Relaxed structures: Sn(100) on HfO2(001) (baddeleyite structure)

The metal film is strained to fit the substrate, and the learned potential PET-MAD placed it. DFT then relaxed the substrate's upper half and the film's two nearest planes, with the rest of the film rigid.

The strained film alone (48 Sn atoms), relaxed in r2SCAN+rVV10:
48
Lattice="0 10.3677 0 -10.1846 -5.1839 0 0 0 32.2056" pbc="T T F"
Sn -5.576 0.79 17.306
Sn -8.961 -4.369 17.36
Sn -9.287 1.168 17.464
Sn -2.447 1.17 17.727
Sn -2.222 5.979 17.694
Sn -3.884 -1.758 17.791
Sn -4.226 3.706 17.82
Sn -5.876 6.334 17.754
Sn -0.769 8.916 17.843
Sn -7.57 -1.459 17.879
Sn -7.297 3.438 17.864
Sn -0.441 3.438 17.862
Sn -8.974 -4.369 20.397
Sn -5.602 0.819 20.357
Sn -9.272 1.13 20.495
Sn -2.494 1.123 20.709
Sn -2.189 6.01 20.68
Sn -5.9 6.313 20.721
Sn -3.909 -1.773 20.75
Sn -7.568 -1.451 20.808
Sn -7.299 3.402 20.802
Sn -0.489 3.397 20.795
Sn -4.181 3.724 20.762
Sn -0.763 8.914 20.798
Sn -8.926 -3.882 23.733
Sn -4.258 -1.938 23.733
Sn -7.229 -1.29 23.733
Sn -9.35 0.654 23.733
Sn -2.561 0.654 23.733
Sn -5.531 1.302 23.733
Sn -7.653 3.246 23.733
Sn -0.863 3.246 23.733
Sn -3.834 3.894 23.733
Sn -5.956 5.838 23.733
Sn -2.136 6.486 23.733
Sn -0.439 9.077 23.733
Sn -9.35 -4.53 26.667
Sn -7.653 -1.938 26.667
Sn -3.834 -1.29 26.667
Sn -5.956 0.654 26.667
Sn -8.926 1.302 26.667
Sn -2.136 1.302 26.667
Sn -4.258 3.246 26.667
Sn -7.229 3.894 26.667
Sn -0.439 3.894 26.667
Sn -2.561 5.838 26.667
Sn -5.531 6.486 26.667
Sn -0.863 8.43 26.667

The substrate's slab alone (32 Hf and 64 O atoms), relaxed in r2SCAN+rVV10:
96
Lattice="0 10.3677 0 -10.1846 -5.1839 0 0 0 32.2056" pbc="T T F"
O -8.697 -3.67 5.5
O -8.697 1.514 5.5
O -3.605 1.514 5.5
O -3.605 6.698 5.5
O -6.39 -1.017 5.854
O -6.39 4.166 5.854
O -1.298 4.166 5.854
O -1.298 9.35 5.854
Hf -9.917 -4.945 6.414
Hf -9.917 0.239 6.414
Hf -4.824 0.239 6.414
Hf -4.824 5.423 6.414
Hf -7.562 -2.421 6.657
Hf -7.562 2.763 6.657
Hf -2.47 2.763 6.657
Hf -2.47 7.946 6.657
O -6.056 1.546 7.155
O -0.964 1.546 7.155
O -6.056 6.729 7.155
O -0.964 6.73 7.155
O -9.146 -1.313 7.583
O -4.054 -1.313 7.583
O -9.146 3.871 7.583
O -4.054 3.871 7.583
O -8.776 -3.982 8.057
O -8.776 1.202 8.057
O -3.684 1.202 8.057
O -3.684 6.386 8.057
O -6.828 -1.676 8.587
O -6.828 3.508 8.587
O -1.736 3.508 8.587
O -1.736 8.692 8.587
Hf -5.155 2.372 8.974
Hf -0.063 2.372 8.974
Hf -5.155 7.555 8.974
Hf -0.063 7.555 8.974
Hf -8.012 -0.237 9.362
Hf -2.92 -0.237 9.362
Hf -8.012 4.947 9.362
Hf -2.92 4.947 9.362
O -6.357 0.927 9.732
O -1.264 0.927 9.732
O -6.357 6.111 9.732
O -1.264 6.111 9.732
O -9.597 -1.34 10.377
O -4.505 -1.34 10.377
O -9.597 3.844 10.377
O -4.505 3.844 10.377
O -9.129 -3.864 10.68
O -9.129 1.32 10.68
O -4.036 1.32 10.68
O -4.036 6.504 10.68
O -7.24 -0.941 11.218
O -2.148 -0.941 11.218
O -7.24 4.243 11.218
O -2.148 4.243 11.218
Hf -5.603 0.235 11.625
Hf -0.511 0.235 11.625
Hf -5.603 5.419 11.625
Hf -0.511 5.419 11.625
Hf -8.45 -2.364 12.007
Hf -8.45 2.82 12.007
Hf -3.358 2.82 12.007
Hf -3.358 8.004 12.007
O -6.787 1.668 12.402
O -1.695 1.668 12.402
O -6.787 6.852 12.402
O -1.695 6.852 12.402
O -9.918 -1.197 12.916
O -4.825 -1.197 12.916
O -9.918 3.987 12.916
O -4.825 3.987 12.916
O -9.562 -3.864 13.426
O -9.562 1.32 13.426
O -4.47 1.32 13.426
O -4.47 6.504 13.426
O -7.542 -1.528 13.817
O -7.542 3.656 13.817
O -2.45 3.656 13.817
O -2.45 8.84 13.817
Hf -6.05 -2.76 14.332
Hf -6.05 2.424 14.332
Hf -0.957 2.424 14.332
Hf -0.957 7.608 14.332
Hf -8.781 -0.231 14.572
Hf -3.688 -0.231 14.572
Hf -8.781 4.953 14.572
Hf -3.688 4.953 14.572
O -7.223 1.029 15.141
O -2.131 1.029 15.141
O -7.223 6.213 15.141
O -2.131 6.213 15.141
O -10.003 -1.506 15.48
O -4.911 -1.506 15.48
O -10.003 3.678 15.48
O -4.911 3.678 15.48

The strained film alone (48 Sn atoms), relaxed in r2SCAN+rVV10:
48
Lattice="0 10.3677 0 -10.1846 -5.1839 0 0 0 32.2056" pbc="T T F"
Sn -8.521 -3.828 17.595
Sn -3.617 -1.414 17.594
Sn -6.824 -1.236 17.595
Sn -8.709 1.178 17.594
Sn -1.919 1.178 17.594
Sn -5.126 1.356 17.595
Sn -7.011 3.77 17.594
Sn -0.222 3.77 17.594
Sn -3.429 3.948 17.595
Sn -5.314 6.361 17.594
Sn -1.731 6.54 17.595
Sn -0.034 9.132 17.595
Sn -3.44 -1.248 20.549
Sn -8.532 1.344 20.549
Sn -1.742 1.344 20.549
Sn -6.834 3.936 20.549
Sn -0.045 3.936 20.549
Sn -5.137 6.528 20.549
Sn -8.695 -3.996 20.551
Sn -6.997 -1.404 20.551
Sn -5.3 1.188 20.551
Sn -3.602 3.779 20.551
Sn -1.905 6.371 20.551
Sn -0.208 8.963 20.551
Sn -8.405 -3.596 23.558
Sn -3.737 -1.653 23.558
Sn -6.707 -1.005 23.558
Sn -8.829 0.939 23.558
Sn -2.039 0.939 23.558
Sn -5.01 1.587 23.558
Sn -7.132 3.531 23.558
Sn -0.342 3.531 23.558
Sn -10.102 4.179 23.558
Sn -3.313 4.179 23.558
Sn -5.434 6.123 23.558
Sn -1.615 6.771 23.558
Sn -8.829 -4.244 26.492
Sn -7.132 -1.653 26.492
Sn -10.102 -1.005 26.492
Sn -3.313 -1.005 26.492
Sn -5.434 0.939 26.492
Sn -8.405 1.587 26.492
Sn -1.615 1.587 26.492
Sn -3.737 3.531 26.492
Sn -6.708 4.179 26.492
Sn -2.039 6.123 26.492
Sn -5.01 6.771 26.492
Sn -0.342 8.715 26.492
